Relaxed structures: Cu3Au(111) on TiN(001) (rock salt structure)

The metal film is strained to fit the substrate, and the learned potential PET-MAD placed it. DFT then relaxed the substrate's upper half and the film's two nearest planes, with the rest of the film rigid.

The substrate's slab alone (60 N and 60 Ti atoms), relaxed in r2SCAN+rVV10:
120
Lattice="8.9629 0 0 0 14.9382 0 0 0 26.6916" pbc="T T F"
N 0 0 5.5
N 2.987 0 5.5
N 5.975 0 5.5
N 0 2.987 5.5
N 2.987 2.987 5.5
N 5.975 2.987 5.5
N 0 5.975 5.5
N 2.987 5.975 5.5
N 5.975 5.975 5.5
N 0 8.963 5.5
N 2.987 8.963 5.5
N 5.975 8.963 5.5
N 0 11.95 5.5
N 2.987 11.95 5.5
N 5.975 11.95 5.5
Ti 1.494 1.493 5.66
Ti 4.481 1.493 5.66
Ti 7.469 1.493 5.66
Ti 1.494 4.481 5.66
Ti 4.481 4.481 5.66
Ti 7.469 4.481 5.66
Ti 1.494 7.469 5.66
Ti 4.481 7.469 5.66
Ti 7.469 7.469 5.66
Ti 1.494 10.456 5.66
Ti 4.481 10.456 5.66
Ti 7.469 10.456 5.66
Ti 1.494 13.444 5.66
Ti 4.481 13.444 5.66
Ti 7.469 13.444 5.66
Ti 0 0 7.657
Ti 2.988 0 7.657
Ti 5.975 0 7.657
N 1.494 1.494 7.657
N 4.481 1.494 7.657
N 7.469 1.494 7.657
Ti 0 2.988 7.657
Ti 2.988 2.988 7.657
Ti 5.975 2.988 7.657
N 1.494 4.481 7.657
N 4.481 4.481 7.657
N 7.469 4.481 7.657
Ti 0 5.975 7.657
Ti 2.988 5.975 7.657
Ti 5.975 5.975 7.657
N 1.494 7.469 7.657
N 4.481 7.469 7.657
N 7.469 7.469 7.657
Ti 0 8.963 7.657
Ti 2.988 8.963 7.657
Ti 5.975 8.963 7.657
N 1.494 10.457 7.657
N 4.481 10.457 7.657
N 7.469 10.457 7.657
Ti 0 11.95 7.657
Ti 2.988 11.95 7.657
Ti 5.975 11.95 7.657
N 1.494 13.444 7.657
N 4.481 13.444 7.657
N 7.469 13.444 7.657
Ti 1.494 1.494 9.749
Ti 4.482 1.494 9.749
Ti 7.47 1.494 9.749
Ti 1.494 4.482 9.749
Ti 4.482 4.482 9.749
Ti 7.47 4.482 9.749
Ti 1.494 7.469 9.749
Ti 4.482 7.469 9.749
Ti 7.47 7.469 9.749
Ti 1.494 10.457 9.749
Ti 4.482 10.457 9.749
Ti 7.47 10.457 9.749
Ti 1.494 13.444 9.749
Ti 4.482 13.444 9.749
Ti 7.47 13.444 9.749
N 0 0 9.786
N 2.988 0 9.786
N 5.976 0 9.786
N 0 2.988 9.786
N 2.988 2.988 9.786
N 5.976 2.988 9.786
N 0 5.975 9.786
N 2.988 5.975 9.786
N 5.976 5.975 9.786
N 0 8.963 9.786
N 2.988 8.963 9.786
N 5.976 8.963 9.786
N 0 11.951 9.786
N 2.988 11.951 9.786
N 5.976 11.951 9.786
Ti 0.001 0 11.77
Ti 2.988 0 11.77
Ti 5.976 0 11.77
Ti 0.001 2.988 11.77
Ti 2.988 2.988 11.77
Ti 5.976 2.988 11.77
Ti 0.001 5.976 11.77
Ti 2.988 5.976 11.77
Ti 5.976 5.976 11.77
Ti 0.001 8.963 11.77
Ti 2.988 8.963 11.77
Ti 5.976 8.963 11.77
Ti 0.001 11.951 11.77
Ti 2.988 11.951 11.77
Ti 5.976 11.951 11.77
N 1.494 1.494 11.927
N 4.482 1.494 11.927
N 7.47 1.494 11.927
N 1.494 4.482 11.927
N 4.482 4.482 11.927
N 7.47 4.482 11.927
N 1.494 7.469 11.927
N 4.482 7.469 11.927
N 7.47 7.469 11.927
N 1.494 10.457 11.927
N 4.482 10.457 11.927
N 7.47 10.457 11.927
N 1.494 13.444 11.927
N 4.482 13.444 11.927
N 7.47 13.444 11.927

The strained film alone (24 Au and 72 Cu atoms), relaxed in r2SCAN+rVV10:
96
Lattice="8.9629 0 0 0 14.9382 0 0 0 26.6916" pbc="T T F"
Au 6.274 1.516 14.019
Au 1.793 4.005 14.019
Au 6.274 6.495 14.019
Au 1.793 8.985 14.019
Au 6.274 11.475 14.019
Au 1.793 13.964 14.019
Cu 4.023 0.287 14.122
Cu 8.505 0.255 14.122
Cu 1.831 1.516 14.123
Cu 4.023 2.745 14.122
Cu 8.505 2.777 14.122
Cu 6.312 4.006 14.123
Cu 8.505 5.235 14.122
Cu 4.023 5.267 14.122
Cu 1.831 6.495 14.123
Cu 4.023 7.724 14.122
Cu 8.505 7.756 14.122
Cu 6.312 8.985 14.123
Cu 4.023 10.246 14.122
Cu 8.505 10.214 14.122
Cu 1.831 11.475 14.123
Cu 4.023 12.704 14.122
Cu 8.505 12.736 14.122
Cu 6.312 13.964 14.123
Cu 2.579 0.269 16.291
Cu 7.061 0.275 16.29
Au 0.341 1.517 16.316
Cu 4.829 1.517 16.281
Cu 2.579 2.765 16.29
Cu 7.061 2.759 16.291
Cu 0.347 4.007 16.281
Au 4.822 4.007 16.316
Cu 2.579 5.248 16.291
Cu 7.061 5.255 16.29
Au 0.341 6.496 16.316
Cu 4.829 6.496 16.281
Cu 2.579 7.744 16.29
Cu 7.061 7.738 16.291
Cu 0.347 8.986 16.281
Au 4.822 8.986 16.316
Cu 2.579 10.228 16.291
Cu 7.061 10.234 16.29
Au 0.341 11.476 16.316
Cu 4.829 11.476 16.281
Cu 2.579 12.724 16.29
Cu 7.061 12.717 16.291
Cu 0.347 13.966 16.281
Au 4.822 13.966 16.316
Cu 1.138 0.275 18.484
Cu 5.619 0.275 18.484
Au 3.379 1.52 18.484
Cu 7.86 1.52 18.484
Cu 1.138 2.765 18.484
Cu 5.619 2.765 18.484
Cu 3.379 4.009 18.484
Au 7.86 4.009 18.484
Cu 1.138 5.254 18.484
Cu 5.619 5.254 18.484
Au 3.379 6.499 18.484
Cu 7.86 6.499 18.484
Cu 1.138 7.744 18.484
Cu 5.619 7.744 18.484
Cu 3.379 8.989 18.484
Au 7.86 8.989 18.484
Cu 1.138 10.234 18.484
Cu 5.619 10.234 18.484
Au 3.379 11.479 18.484
Cu 7.86 11.479 18.484
Cu 1.138 12.723 18.484
Cu 5.619 12.723 18.484
Cu 3.379 13.968 18.484
Au 7.86 13.968 18.484
Cu 4.126 0.275 20.63
Cu 8.607 0.275 20.63
Cu 1.885 1.52 20.63
Au 6.366 1.52 20.63
Cu 4.126 2.765 20.63
Cu 8.607 2.765 20.63
Au 1.885 4.009 20.63
Cu 6.366 4.009 20.63
Cu 4.126 5.254 20.63
Cu 8.607 5.254 20.63
Cu 1.885 6.499 20.63
Au 6.366 6.499 20.63
Cu 4.126 7.744 20.63
Cu 8.607 7.744 20.63
Au 1.885 8.989 20.63
Cu 6.366 8.989 20.63
Cu 4.126 10.234 20.63
Cu 8.607 10.234 20.63
Cu 1.885 11.479 20.63
Au 6.366 11.479 20.63
Cu 4.126 12.723 20.63
Cu 8.607 12.723 20.63
Au 1.885 13.968 20.63
Cu 6.366 13.968 20.63
